Relaxed point defects in NSrCaF2K (P21/m)

Each is one defect in a periodic cell, named by the atoms that it adds and removes. Nearby atoms may have rearranged, and its site needn't be the most stable one. Unless it was free, the lattice is the bulk crystal's, which may come from another functional.

N in place of one Sr atom (Ca8F16K8N9Sr7, charge +3), loosely relaxed in r2SCAN:
48
Lattice="6.351 -7.3181 0.015 -6.351 -7.3181 -0.015 6.3613 0 -9.0713" pbc="T T T"
N 7.691 -12.525 -8.807
N 1.324 -7.576 -8.809
N 5.638 -13.695 -8.741
N 0.632 -6.389 -8.743
Ca 3.673 -8.103 -7.761
Ca 3.671 -4.722 -7.771
Ca 3.75 -11.777 -7.719
Ca 10.074 -8.371 -7.683
Sr 6.914 -6.401 -7.681
Sr 6.793 -10.139 -7.642
Sr 6.799 -2.678 -7.644
F 2.679 -9.993 -6.272
F 9.122 -6.418 -6.272
F 2.678 -2.808 -6.272
F 5.763 -8.262 -6.177
F 3.031 -6.398 -6.155
F 5.786 -4.545 -6.163
F 5.516 -11.606 -6.025
F -0.833 -8.519 -6.047
K 1.518 -8.127 -4.762
K 1.519 -4.675 -4.758
K -1.529 -6.405 -4.697
K 1.666 -11.893 -4.602
K 8 -8.236 -4.579
K 4.881 -6.407 -4.469
K 4.63 -9.916 -4.424
K 4.641 -2.888 -4.425
F 0.707 -10.109 -2.87
F 0.622 -6.403 -2.934
F 0.697 -2.688 -2.851
F 3.545 -11.879 -2.766
F -2.813 -8.247 -2.786
F 7.004 -6.405 -2.834
F 3.629 -8.095 -2.735
F 3.629 -4.717 -2.748
Sr -0.511 -11.841 -1.401
Ca 2.723 -9.862 -1.36
Sr 5.827 -8.273 -1.364
Sr -0.576 -8.241 -1.381
Ca -3.599 -6.404 -1.362
Ca 2.392 -6.409 -1.37
Sr -0.573 -4.568 -1.372
Ca 2.723 -2.962 -1.367
N -1.7 -10.067 -0.034
N 1.706 -8.259 -0.02
N -1.679 -6.411 -0.014
N 1.715 -4.563 -0.022
N -1.699 -2.734 -0.024

N in place of one Sr atom (Ca8F16K8N9Sr7, charge -1, atomic moments summing to 1.2 μB), loosely relaxed in r2SCAN:
48
Lattice="6.351 -7.3181 0.015 -6.351 -7.3181 -0.015 6.3613 0 -9.0713" pbc="T T T"
N 4.767 -10.084 -8.971
N 8.071 -8.194 -9.023
N 4.713 -6.413 -9.028
N 8.012 -4.566 -9.033
N 10.821 -6.079 -8.586
Ca 3.668 -4.598 -7.866
Ca 10.133 -8.36 -7.811
Ca 3.621 -8.153 -7.843
Sr 6.886 -2.644 -7.714
Ca 3.596 -11.608 -7.581
Sr 6.938 -10.13 -7.649
Sr 6.916 -6.389 -7.626
F 2.789 -2.82 -6.213
F 2.667 -9.962 -6.116
F -0.807 -8.449 -6.091
F 3.002 -6.467 -6.106
F 5.64 -11.643 -6
F 5.991 -8.201 -5.966
F 8.99 -6.266 -6.019
F 5.912 -4.591 -5.998
K 1.488 -8.148 -4.677
K -1.51 -6.383 -4.676
K 1.61 -4.712 -4.732
K 4.741 -9.914 -4.466
K 8.169 -8.26 -4.521
K 1.67 -11.828 -4.41
K 4.857 -6.434 -4.373
K 4.736 -2.898 -4.447
F 0.698 -2.892 -3.114
F 3.821 -11.858 -2.99
F -2.462 -8.256 -3.012
F 3.483 -8.247 -2.962
F 0.536 -10.04 -2.926
F 0.664 -6.405 -2.922
F 7.086 -6.441 -2.891
F 3.622 -4.663 -2.835
Sr 6.109 -8.503 -1.526
Ca 2.714 -9.972 -1.269
Sr -0.537 -8.253 -1.295
Sr -0.545 -4.65 -1.344
Sr -0.403 -11.934 -1.197
Ca -3.771 -6.405 -1.156
Ca 2.551 -6.39 -1.221
Ca 2.775 -2.886 -1.239
N 4.838 -6.835 -0.451
N -4.57 -8.417 -0.225
N 1.767 -11.737 -0.145
N -1.573 -2.749 -0.024

N in place of one Sr atom (Ca8F16K8N9Sr7, charge -3), loosely relaxed in r2SCAN:
48
Lattice="6.351 -7.3181 0.015 -6.351 -7.3181 -0.015 6.3613 0 -9.0713" pbc="T T T"
N 4.786 -10.141 -9.031
N 7.927 -8.228 -9.043
N 4.729 -6.399 -9.006
N 7.93 -4.574 -9.032
N 4.786 -2.66 -9.034
N 5.386 -13.719 -8.427
Ca 3.83 -12.025 -7.831
Ca 3.687 -8.255 -7.835
Ca 10.172 -8.105 -7.811
Ca 3.696 -4.539 -7.832
Sr 6.949 -10.172 -7.688
Sr 6.883 -6.402 -7.655
Sr 6.944 -2.628 -7.698
F 2.71 -9.927 -6.118
F 9.066 -6.404 -6.139
F 2.727 -2.87 -6.111
F 5.636 -11.557 -5.952
F -0.713 -8.575 -5.964
F 3.001 -6.408 -6.036
F 5.945 -8.182 -5.934
F 5.941 -4.631 -5.936
K -1.443 -6.407 -4.809
K 1.506 -8.132 -4.706
K 1.508 -4.677 -4.719
K 1.758 -11.845 -4.49
K 8.114 -8.282 -4.465
K 4.716 -9.882 -4.401
K 4.735 -2.935 -4.391
K 4.826 -6.408 -4.295
F 3.883 -11.956 -3.08
F -2.453 -8.187 -3.098
F 0.612 -10.026 -3.006
F 3.422 -8.217 -2.963
F 0.544 -6.4 -2.996
F 3.41 -4.595 -2.97
F 0.597 -2.79 -3.024
F 7.096 -6.402 -2.901
Sr -0.573 -8.271 -1.327
Ca 2.448 -6.399 -1.323
Sr -0.568 -4.527 -1.33
Ca 2.721 -9.875 -1.216
Ca 2.726 -2.932 -1.217
Sr -0.372 -12.041 -1.137
Sr 5.976 -8.083 -1.129
Ca -3.712 -6.403 -1.103
N 4.296 -6.407 -0.279
N 1.894 -11.704 -0.157
N -4.46 -8.423 -0.184

N in place of one Sr atom (Ca8F16K8N9Sr7, charge +4, atomic moments summing to 0.7 μB), loosely relaxed in r2SCAN:
48
Lattice="6.351 -7.3181 0.015 -6.351 -7.3181 -0.015 6.3613 0 -9.0713" pbc="T T T"
N 7.694 -12.556 -8.754
N 1.338 -7.571 -8.764
N 5.726 -13.717 -8.661
N 0.693 -6.404 -8.692
Ca 3.683 -11.731 -7.672
Ca 10.035 -8.397 -7.655
Ca 3.725 -8.099 -7.726
Sr 6.934 -6.404 -7.684
Ca 3.718 -4.713 -7.725
Sr 6.777 -10.115 -7.623
Sr 6.776 -2.691 -7.623
F 2.673 -9.982 -6.304
F 9.121 -6.408 -6.302
F 2.674 -2.827 -6.306
F 5.749 -8.255 -6.205
F 3.029 -6.406 -6.171
F 5.748 -4.552 -6.206
F 5.502 -11.6 -6.052
F -0.849 -8.517 -6.068
K 1.503 -8.125 -4.769
K 1.51 -4.682 -4.769
K -1.536 -6.399 -4.714
K 1.658 -11.888 -4.612
K 8.005 -8.239 -4.592
K 4.874 -6.403 -4.486
K 4.614 -9.927 -4.441
K 4.621 -2.876 -4.441
F 0.594 -6.404 -2.925
F 0.692 -10.137 -2.844
F -2.834 -8.255 -2.756
F 7.012 -6.403 -2.781
F 0.691 -2.669 -2.837
F 3.514 -11.87 -2.74
F 3.674 -8.063 -2.722
F 3.671 -4.742 -2.725
Sr -0.52 -11.819 -1.43
Ca 2.736 -9.823 -1.382
Sr -0.566 -8.254 -1.389
Sr 5.831 -8.305 -1.412
Ca -3.56 -6.404 -1.427
Ca 2.374 -6.406 -1.392
Sr -0.568 -4.558 -1.393
Ca 2.738 -2.986 -1.382
N -1.688 -10.1 -0.04
N 1.699 -8.256 -0.023
N -1.702 -6.403 -0.034
N 1.7 -4.556 -0.026
N -1.688 -2.71 -0.041

N in place of one Sr atom (Ca8F16K8N9Sr7, charge -2, atomic moments summing to 0.6 μB), loosely relaxed in r2SCAN:
48
Lattice="6.351 -7.3181 0.015 -6.351 -7.3181 -0.015 6.3613 0 -9.0713" pbc="T T T"
N 8.049 -8.189 -9.021
N 4.711 -6.416 -9.023
N 7.994 -4.553 -9.041
N 4.752 -10.01 -8.925
N 10.794 -6.025 -8.666
Ca 10.221 -8.215 -7.914
Ca 3.677 -4.571 -7.868
Ca 3.618 -8.154 -7.832
Sr 6.956 -10.131 -7.666
Sr 6.891 -2.652 -7.723
Ca 3.62 -11.658 -7.595
Sr 6.926 -6.38 -7.623
F 2.756 -2.91 -6.162
F 2.661 -9.978 -6.104
F -0.799 -8.436 -6.095
F 5.674 -11.667 -5.99
F 3.027 -6.495 -6.049
F 8.948 -6.24 -5.959
F 5.91 -4.604 -5.968
F 5.996 -8.187 -5.948
K 1.481 -8.155 -4.689
K -1.526 -6.389 -4.678
K 1.608 -4.74 -4.716
K 4.744 -9.926 -4.496
K 8.185 -8.292 -4.543
K 4.733 -2.892 -4.459
K 1.663 -11.799 -4.376
K 4.88 -6.439 -4.306
F 0.681 -2.896 -3.139
F 3.842 -11.862 -3.011
F 0.521 -9.986 -2.964
F -2.458 -8.263 -3.022
F 3.465 -8.306 -2.998
F 7.17 -6.463 -2.935
F 0.646 -6.415 -2.939
F 3.604 -4.622 -2.846
Sr 6.082 -8.483 -1.531
Sr -0.535 -8.27 -1.293
Sr -0.545 -4.648 -1.341
Ca 2.716 -9.957 -1.243
Ca 2.578 -6.381 -1.208
Ca 2.782 -2.871 -1.21
Sr -0.473 -11.985 -1.127
Ca -3.789 -6.401 -1.145
N 4.828 -6.87 -0.526
N -4.582 -8.407 -0.212
N 1.771 -11.74 -0.144
N -1.565 -2.798 -0.017

N in place of one Ca atom (Ca7F16K8N9Sr8, charge +1), loosely relaxed in r2SCAN:
48
Lattice="6.351 -7.3181 0.015 -6.351 -7.3181 -0.015 6.3613 0 -9.0713" pbc="T T T"
N 4.747 -10.063 -9.058
N 4.733 -6.428 -9.061
N 4.653 -2.72 -9.054
N 7.889 -4.505 -8.896
N 11.171 -6.482 -8.843
Ca 3.626 -12.004 -7.942
Ca 3.694 -8.264 -7.814
Ca 3.686 -4.532 -7.835
Sr 6.846 -10.134 -7.674
Ca 10.234 -8.228 -7.71
Sr 0.639 -6.395 -7.687
Sr 6.891 -2.657 -7.665
Sr 6.759 -6.262 -7.611
F 8.974 -6.47 -6.278
F 2.739 -6.4 -6.153
F 2.689 -2.677 -6.217
F 5.995 -11.879 -6.1
F 2.664 -9.967 -6.126
F -0.603 -8.181 -6.149
F 5.82 -8.214 -6.12
F 5.705 -4.591 -6.058
K -1.728 -6.314 -4.672
K 1.585 -11.85 -4.566
K 4.813 -10.147 -4.623
K 4.769 -2.642 -4.568
K 7.951 -8.246 -4.518
K 1.656 -8.15 -4.435
K 4.648 -6.425 -4.371
K 1.699 -4.642 -4.422
F 0.229 -6.423 -3.103
F 3.762 -8.588 -2.967
F 6.917 -6.387 -2.96
F 3.63 -11.88 -2.893
F 0.645 -10.011 -2.885
F -2.707 -8.128 -2.928
F 3.774 -4.257 -2.937
F 0.644 -2.772 -2.914
Sr -0.698 -8.201 -1.472
Sr -0.588 -11.919 -1.39
Ca 2.791 -10.229 -1.406
Sr 5.767 -8.229 -1.377
Sr -0.449 -4.623 -1.389
Ca -3.712 -6.422 -1.274
Ca 2.621 -2.798 -1.248
N 2.318 -7.072 -0.611
N 1.65 -11.811 -0.058
N -4.68 -8.236 -0.066
N 1.791 -7.989 -0.067

N in place of one Ca atom (Ca7F16K8N9Sr8, charge +3), loosely relaxed in r2SCAN:
48
Lattice="6.351 -7.3181 0.015 -6.351 -7.3181 -0.015 6.3613 0 -9.0713" pbc="T T T"
N 4.747 -2.768 -9.061
N 4.758 -10.027 -9.045
N 4.735 -6.407 -9.038
Ca 3.757 -11.765 -7.762
Ca 10.098 -8.348 -7.758
Ca 3.717 -8.227 -7.836
Ca 3.72 -4.576 -7.847
Sr 6.873 -10.132 -7.692
Sr 0.691 -6.407 -7.71
Sr 6.87 -2.696 -7.699
Sr 6.741 -6.399 -7.523
F -0.616 -8.179 -6.368
F 5.741 -11.957 -6.345
F 2.682 -10.197 -6.276
F 2.684 -2.606 -6.285
F 2.669 -6.405 -6.212
F 8.95 -6.411 -6.206
F 5.779 -8.267 -6.138
F 5.774 -4.542 -6.133
K -1.748 -6.41 -4.654
K 4.828 -10.231 -4.615
K 4.819 -2.583 -4.617
K 1.596 -11.896 -4.498
K 1.688 -8.209 -4.455
K 7.954 -8.234 -4.48
K 4.614 -6.409 -4.386
K 1.692 -4.611 -4.448
F 0.261 -6.409 -3.163
F 3.78 -8.646 -2.994
F 3.784 -4.175 -2.989
F 0.65 -10.035 -2.854
F 6.851 -6.404 -2.899
F 0.637 -2.78 -2.867
F 3.669 -11.93 -2.805
F -2.677 -8.212 -2.814
Sr -0.605 -11.845 -1.441
Ca 2.784 -10.166 -1.394
Sr 5.75 -8.291 -1.445
Sr -0.435 -8.123 -1.413
Sr -0.435 -4.691 -1.416
Ca 2.79 -2.673 -1.375
Ca -3.681 -6.414 -1.295
N 2.64 -6.384 -0.175
N -4.749 -8.287 -0.059
N 1.955 -7.565 -0.141
N 4.024 -6.39 -0.104
N 1.962 -5.189 -0.131
N 1.608 -11.849 -0.042

N in place of one Ca atom (Ca7F16K8N9Sr8, charge -1, atomic moments summing to 1.2 μB), loosely relaxed in r2SCAN:
48
Lattice="6.351 -7.3181 0.015 -6.351 -7.3181 -0.015 6.3613 0 -9.0713" pbc="T T T"
N 4.734 -10.065 -9.062
N 4.709 -6.367 -9.038
N 11.281 -6.444 -8.908
N 7.875 -4.356 -8.862
N 7.692 -7.901 -8.702
Ca 3.614 -12.051 -8.03
Ca 10.033 -8.142 -8.04
Ca 3.697 -4.506 -7.855
Sr 6.872 -10.163 -7.756
Ca 3.728 -8.258 -7.805
Sr 0.661 -6.39 -7.692
Sr 6.865 -2.562 -7.641
Sr 6.696 -6.116 -7.526
F 9.006 -6.301 -6.227
F 2.65 -2.72 -6.221
F 6.092 -11.88 -6.071
F 2.669 -9.807 -6.07
F 2.77 -6.344 -6.113
F -0.351 -8.121 -5.99
F 5.74 -8.134 -6.042
F 5.616 -4.486 -5.983
K 4.854 -10.165 -4.69
K -1.651 -6.325 -4.714
K 1.593 -11.786 -4.635
K 7.97 -8.203 -4.592
K 4.719 -2.534 -4.59
K 1.736 -4.606 -4.42
K 1.712 -8.115 -4.285
K 4.647 -6.382 -4.332
F 0.264 -6.35 -3.07
F 3.674 -11.926 -3.025
F 0.491 -10.086 -3.043
F 3.922 -8.587 -3.037
F -2.68 -8.056 -2.955
F 6.942 -6.365 -3.032
F 3.794 -4.215 -2.959
F 0.683 -2.738 -2.958
Ca 2.881 -10.349 -1.479
Sr -0.562 -11.927 -1.39
Sr -0.624 -8.177 -1.402
Sr 5.833 -8.193 -1.394
Ca -3.665 -6.444 -1.269
Sr -0.368 -4.594 -1.329
Ca 2.62 -2.786 -1.205
N 1.799 -8.615 -0.559
N 1.706 -11.885 -0.097
N -4.634 -8.215 -0.064
N -1.662 -2.704 -0.01

N in place of one Ca atom (Ca7F16K8N9Sr8, charge -3), loosely relaxed in r2SCAN:
48
Lattice="6.351 -7.3181 0.015 -6.351 -7.3181 -0.015 6.3613 0 -9.0713" pbc="T T T"
N 4.599 -10.131 -9.065
N 4.594 -2.679 -9.065
N 7.695 -8.468 -8.999
N 7.701 -4.344 -8.987
N 11.513 -6.414 -8.779
Ca 9.829 -8.031 -8.232
Ca 9.838 -4.794 -8.249
Sr 6.809 -6.411 -7.853
Ca 3.684 -8.289 -7.849
Ca 3.677 -4.522 -7.85
Sr 6.774 -10.232 -7.689
Sr 6.768 -2.581 -7.694
Sr 0.737 -6.402 -7.61
F 8.938 -6.397 -6.345
F 5.69 -8.203 -6.051
F 5.687 -4.609 -6.053
F 2.586 -2.976 -6.052
F 2.578 -9.8 -6.049
F 2.804 -6.396 -6.027
F 6.135 -11.98 -5.87
F -0.211 -8.148 -5.885
K -1.74 -6.407 -4.767
K 1.568 -11.827 -4.691
K 4.767 -10.24 -4.701
K 7.917 -8.286 -4.671
K 4.768 -2.572 -4.699
K 4.687 -6.409 -4.271
K 1.723 -8.082 -4.235
K 1.726 -4.714 -4.243
F 3.86 -8.674 -3.063
F -2.777 -8.172 -3.053
F 0.121 -6.4 -3.072
F 3.872 -4.15 -3.069
F 3.573 -11.965 -3.039
F 0.575 -10.093 -2.997
F 7.018 -6.398 -3.046
F 0.578 -2.72 -2.995
Sr -0.598 -11.968 -1.377
Sr -0.605 -8.266 -1.395
Sr 5.759 -8.17 -1.367
Sr -0.6 -4.547 -1.39
Ca 2.547 -10.044 -1.253
Ca -3.714 -6.41 -1.277
Ca 2.545 -2.764 -1.25
N 4.102 -6.421 -0.707
N 1.703 -11.906 -0.062
N -4.646 -8.226 -0.068
N -1.705 -6.406 -0.015

N in place of one Ca atom (Ca7F16K8N9Sr8, charge +2, atomic moments summing to 0.5 μB), loosely relaxed in r2SCAN:
48
Lattice="6.351 -7.3181 0.015 -6.351 -7.3181 -0.015 6.3613 0 -9.0713" pbc="T T T"
N 4.758 -10.054 -9.025
N 4.741 -6.403 -9.04
N 4.741 -2.748 -9.041
Ca 3.712 -11.837 -7.782
Ca 10.042 -8.271 -7.804
Ca 3.739 -8.24 -7.826
Ca 3.733 -4.564 -7.833
Sr 0.689 -6.417 -7.679
Sr 6.85 -2.679 -7.663
Sr 6.847 -10.159 -7.628
Sr 6.826 -6.41 -7.602
F 5.742 -11.985 -6.275
F -0.599 -8.17 -6.303
F 9 -6.406 -6.251
F 2.692 -10.156 -6.237
F 2.679 -6.409 -6.184
F 2.703 -2.667 -6.235
F 5.726 -8.233 -6.102
F 5.737 -4.576 -6.116
K 4.823 -10.238 -4.609
K -1.765 -6.42 -4.63
K 4.825 -2.584 -4.61
K 1.584 -11.891 -4.513
K 7.94 -8.245 -4.497
K 1.697 -8.189 -4.425
K 4.632 -6.408 -4.379
K 1.7 -4.625 -4.424
F 0.239 -6.404 -3.165
F 3.798 -8.649 -3.007
F 3.798 -4.172 -2.998
F 0.654 -10.04 -2.867
F 6.889 -6.407 -2.905
F 0.633 -2.774 -2.88
F 3.647 -11.926 -2.818
F -2.7 -8.216 -2.827
Sr -0.621 -11.864 -1.432
Ca 2.775 -10.117 -1.364
Sr 5.727 -8.266 -1.423
Sr -0.434 -8.139 -1.396
Sr -0.445 -4.679 -1.407
Ca 2.784 -2.708 -1.35
Ca -3.672 -6.408 -1.269
N 1.965 -7.573 -0.293
N 2.661 -6.369 -0.321
N 4.068 -6.378 -0.196
N 1.968 -5.151 -0.219
N 1.596 -11.844 -0.017
N -4.751 -8.289 -0.038

N in place of one Ca atom (Ca7F16K8N9Sr8, charge -2, atomic moments summing to 0.6 μB), loosely relaxed in r2SCAN:
48
Lattice="6.351 -7.3181 0.015 -6.351 -7.3181 -0.015 6.3613 0 -9.0713" pbc="T T T"
N 4.716 -10.07 -9.032
N 4.667 -6.327 -9.017
N 11.287 -6.428 -8.938
N 7.876 -4.36 -8.875
N 7.627 -7.9 -8.696
Ca 9.92 -8.154 -8.201
Ca 3.607 -12.057 -8.034
Ca 3.684 -4.513 -7.851
Sr 6.9 -10.139 -7.774
Ca 3.72 -8.24 -7.804
Sr 0.662 -6.394 -7.699
Sr 6.872 -2.564 -7.645
Sr 6.717 -6.167 -7.537
F 9.035 -6.206 -6.177
F 2.632 -2.779 -6.187
F 6.089 -11.889 -6.071
F 2.751 -6.363 -6.073
F 2.675 -9.796 -6.041
F 5.703 -8.123 -6.018
F 5.617 -4.478 -5.99
F -0.253 -8.12 -5.929
K 4.859 -10.174 -4.69
K -1.628 -6.347 -4.699
K 1.583 -11.78 -4.64
K 7.973 -8.184 -4.641
K 4.702 -2.516 -4.604
K 1.724 -4.61 -4.416
K 4.653 -6.353 -4.335
K 1.735 -8.137 -4.216
F 0.435 -10.126 -3.104
F 3.973 -8.56 -3.054
F 0.284 -6.34 -3.071
F 3.68 -11.915 -3.046
F -2.705 -8.053 -2.969
F 6.937 -6.377 -3.046
F 3.786 -4.207 -2.971
F 0.688 -2.718 -2.982
Ca 2.862 -10.329 -1.464
Sr -0.557 -11.903 -1.387
Sr -0.527 -8.168 -1.353
Sr 5.841 -8.209 -1.378
Ca -3.643 -6.441 -1.262
Sr -0.377 -4.6 -1.328
Ca 2.633 -2.788 -1.185
N 1.789 -8.673 -0.555
N 1.695 -11.905 -0.103
N -4.637 -8.212 -0.072
N -1.613 -2.752 -0.016

K in place of one F atom (Ca8F15K9N8Sr8, charge +2), relaxed in r2SCAN:
48
Lattice="6.351 -7.3181 0.015 -6.351 -7.3181 -0.015 6.3613 0 -9.0713" pbc="T T T"
N 7.996 -11.874 -8.98
N 1.64 -8.248 -8.995
N 4.659 -6.403 -8.874
Ca 3.716 -8.567 -7.984
Ca 3.722 -4.239 -7.979
Ca 3.671 -11.947 -7.905
Ca 10.018 -8.179 -7.893
Sr 0.322 -6.398 -7.759
Sr 6.877 -10.069 -7.698
Sr 6.888 -6.395 -7.677
Sr 6.879 -2.742 -7.694
K 3.548 -6.41 -6.315
F 2.722 -9.971 -6.199
F 9.1 -6.406 -6.241
F 2.725 -2.822 -6.204
F 5.702 -11.906 -6.104
F -0.636 -8.213 -6.118
F 5.564 -8.079 -5.969
F 5.561 -4.732 -5.963
K 1.691 -11.895 -4.617
K 8.039 -8.23 -4.6
K 4.708 -10.068 -4.492
K 1.462 -8.326 -4.512
K -1.692 -6.404 -4.491
K 1.462 -4.475 -4.524
K 4.711 -2.737 -4.495
K 5.088 -6.405 -3.92
F 0.602 -10.124 -2.974
F 3.537 -8.223 -2.962
F 0.56 -6.399 -3.002
F 3.535 -4.589 -2.968
F 0.6 -2.688 -2.973
F 3.647 -11.851 -2.87
F -2.707 -8.278 -2.886
F 7.304 -6.404 -2.851
Sr -0.464 -11.861 -1.394
Sr 5.884 -8.265 -1.383
Sr -0.561 -8.212 -1.376
Sr -0.561 -4.592 -1.371
Ca 2.619 -9.99 -1.329
Ca 2.598 -6.401 -1.292
Ca 2.62 -2.817 -1.332
Ca -3.706 -6.402 -1.123
N -1.638 -10.152 -0.097
N 4.687 -6.405 -0.092
N -1.638 -2.653 -0.095
N 1.605 -8.234 -0.033
N 1.609 -4.569 -0.033

K in place of one F atom (Ca8F15K9N8Sr8, charge -2), loosely relaxed in r2SCAN:
48
Lattice="6.351 -7.3181 0.015 -6.351 -7.3181 -0.015 6.3613 0 -9.0713" pbc="T T T"
N 4.645 -10.043 -9.032
N 1.608 -8.195 -8.993
N 4.664 -6.371 -9.023
N 11.005 -6.356 -8.97
N 4.645 -2.707 -9.035
Ca 3.598 -4.54 -7.87
Ca 3.633 -11.846 -7.786
Ca 3.669 -8.208 -7.805
Ca 9.989 -8.214 -7.781
Sr 6.854 -10.021 -7.75
Sr 6.842 -6.373 -7.691
Sr 6.823 -2.757 -7.712
Sr 0.461 -6.345 -7.645
F -0.854 -8.293 -6.258
F 5.45 -11.74 -6.22
F 2.593 -10.512 -6.189
F 8.932 -6.38 -6.184
F 2.616 -2.237 -6.192
F 6.16 -8.355 -6.016
F 6.189 -4.399 -5.932
F 3.435 -8.036 -5.553
K 1.206 -8.851 -4.823
K 1.175 -3.846 -4.789
K 5.157 -6.395 -4.706
K -1.725 -6.358 -4.634
K 4.562 -2.823 -4.556
K 4.611 -9.942 -4.504
K 1.737 -12.03 -4.369
K 8.044 -8.058 -4.39
K 2.445 -6.354 -3.994
F 0.559 -10.248 -2.865
F 3.636 -11.693 -2.816
F 6.97 -6.395 -2.782
F 0.529 -2.473 -2.806
F -2.832 -8.266 -2.745
F 3.651 -8.232 -2.706
F 3.608 -4.453 -2.735
Sr -0.605 -8.214 -1.359
Sr -0.6 -4.54 -1.381
Sr -0.606 -11.865 -1.328
Ca 2.603 -10.011 -1.256
Sr 5.757 -8.178 -1.257
Ca -3.765 -6.421 -1.175
Ca 2.605 -2.72 -1.211
Ca 2.626 -6.367 -1.085
N 1.582 -11.873 -0.056
N 1.576 -8.192 -0.027
N 1.563 -4.542 -0.024

K in place of one F atom (Ca8F15K9N8Sr8, charge +3, atomic moments summing to 0.7 μB), loosely relaxed in r2SCAN:
48
Lattice="6.351 -7.3181 0.015 -6.351 -7.3181 -0.015 6.3613 0 -9.0713" pbc="T T T"
N 8.065 -11.892 -8.994
N 1.708 -8.226 -9
N 4.619 -6.404 -8.847
Ca 3.675 -11.97 -7.891
Ca 3.734 -8.638 -7.933
Ca 10.026 -8.156 -7.882
Ca 3.739 -4.169 -7.935
Sr 0.335 -6.394 -7.76
Sr 6.879 -10.09 -7.693
Sr 6.905 -6.395 -7.668
Sr 6.884 -2.731 -7.691
K 3.493 -6.402 -6.316
F 9.056 -6.404 -6.259
F 2.71 -9.978 -6.203
F 2.714 -2.817 -6.21
F 5.726 -11.911 -6.117
F -0.618 -8.213 -6.139
F 5.534 -8.081 -6.03
F 5.537 -4.724 -6.022
K 1.686 -11.885 -4.605
K 8.034 -8.24 -4.586
K 4.703 -10.072 -4.499
K 1.462 -8.332 -4.487
K -1.694 -6.405 -4.524
K 1.463 -4.472 -4.494
K 4.703 -2.735 -4.499
K 5.095 -6.405 -3.955
F 0.537 -6.402 -2.976
F 0.594 -10.117 -2.943
F -2.706 -8.252 -2.861
F 3.556 -8.214 -2.942
F 3.551 -4.598 -2.94
F 0.593 -2.694 -2.943
F 3.646 -11.879 -2.844
F 7.284 -6.403 -2.839
Sr -0.473 -11.877 -1.394
Sr -0.542 -8.278 -1.409
Sr 5.876 -8.245 -1.384
Sr -0.539 -4.529 -1.407
Ca 2.633 -9.983 -1.343
Ca 2.586 -6.408 -1.307
Ca 2.631 -2.814 -1.344
Ca -3.726 -6.401 -1.204
N -1.632 -10.17 -0.092
N 4.688 -6.402 -0.083
N -1.626 -2.635 -0.092
N 1.58 -8.234 -0.023
N 1.589 -4.575 -0.03

K in place of one F atom (Ca8F15K9N8Sr8, charge +1, atomic moments summing to 0.5 μB), loosely relaxed in r2SCAN:
48
Lattice="6.351 -7.3181 0.015 -6.351 -7.3181 -0.015 6.3613 0 -9.0713" pbc="T T T"
N 4.637 -6.401 -8.911
Ca 3.538 -8.52 -7.989
Ca 3.537 -4.279 -7.996
Ca 3.679 -11.938 -7.895
Ca 10.034 -8.183 -7.886
Sr 0.408 -6.405 -7.782
Sr 6.822 -10.03 -7.695
Sr 6.981 -6.399 -7.699
Sr 6.822 -2.769 -7.687
K 4.227 -6.392 -6.334
F 5.615 -11.884 -6.194
F 2.707 -10.045 -6.247
F -0.741 -8.239 -6.204
F 9.119 -6.408 -6.24
F 2.703 -2.774 -6.245
F 5.893 -8.208 -5.877
F 5.904 -4.589 -5.872
K 1.75 -11.888 -4.553
K 4.701 -10.08 -4.519
K 1.436 -8.303 -4.547
K 8.096 -8.242 -4.541
K -1.62 -6.403 -4.541
K 1.432 -4.504 -4.545
K 4.695 -2.73 -4.515
K 4.92 -6.407 -3.687
F 0.565 -10.097 -2.955
F 3.696 -11.905 -2.878
F 3.508 -8.36 -2.907
F -2.657 -8.221 -2.895
F 0.504 -6.404 -2.923
F 7.25 -6.408 -2.876
F 3.504 -4.457 -2.906
F 0.571 -2.711 -2.948
Sr -0.522 -11.818 -1.393
Sr 5.829 -8.301 -1.376
Ca 2.572 -9.971 -1.334
Sr -0.608 -8.195 -1.346
Ca 2.552 -6.4 -1.286
Sr -0.604 -4.612 -1.347
Ca 2.577 -2.831 -1.337
Ca -3.735 -6.403 -1.208
N -4.783 -8.284 -0.051
N 4.659 -6.4 -0.14
N -1.687 -2.694 -0.052
N 1.565 -11.844 -0.036
N -1.691 -10.111 -0.048
N 1.594 -8.223 -0.028
N 1.594 -4.577 -0.027

K in place of one F atom (Ca8F15K9N8Sr8, charge -1, atomic moments summing to 0.4 μB), loosely relaxed in r2SCAN:
48
Lattice="6.351 -7.3181 0.015 -6.351 -7.3181 -0.015 6.3613 0 -9.0713" pbc="T T T"
N 7.953 -11.872 -9.06
N 4.658 -10.047 -9.05
N 1.605 -8.196 -9.006
N 4.667 -6.373 -8.984
N 4.654 -2.706 -9.037
N 11.029 -6.371 -8.941
Ca 3.637 -11.842 -7.789
Ca 3.661 -8.242 -7.841
Ca 9.995 -8.227 -7.76
Ca 3.631 -4.505 -7.849
Sr 6.846 -10.009 -7.743
Sr 6.86 -6.381 -7.693
Sr 6.838 -2.765 -7.721
Sr 0.45 -6.368 -7.613
F 5.442 -11.719 -6.219
F 2.575 -10.485 -6.207
F -0.862 -8.321 -6.228
F 8.937 -6.386 -6.175
F 2.669 -2.356 -6.206
F 6.164 -8.349 -5.988
F 6.054 -4.439 -5.983
F 3.381 -7.904 -5.623
K 1.218 -8.826 -4.809
K 1.138 -3.845 -4.81
K 5.165 -6.417 -4.646
K -1.731 -6.344 -4.616
K 4.544 -9.886 -4.536
K 4.596 -2.813 -4.521
K 1.681 -12.005 -4.405
K 8.09 -8.087 -4.403
K 2.411 -6.313 -3.972
F 0.505 -10.227 -2.876
F 3.612 -11.718 -2.835
F -2.755 -8.272 -2.787
F 7 -6.399 -2.784
F 3.653 -4.467 -2.778
F 0.526 -2.493 -2.826
F 3.643 -8.192 -2.72
Sr -0.599 -8.215 -1.361
Sr -0.616 -4.529 -1.365
Sr -0.591 -11.879 -1.313
Sr 5.767 -8.185 -1.267
Ca 2.62 -10.022 -1.234
Ca 2.61 -2.732 -1.223
Ca -3.759 -6.392 -1.149
Ca 2.665 -6.392 -1.061
N 1.584 -8.201 -0.029
N 1.572 -4.555 -0.049
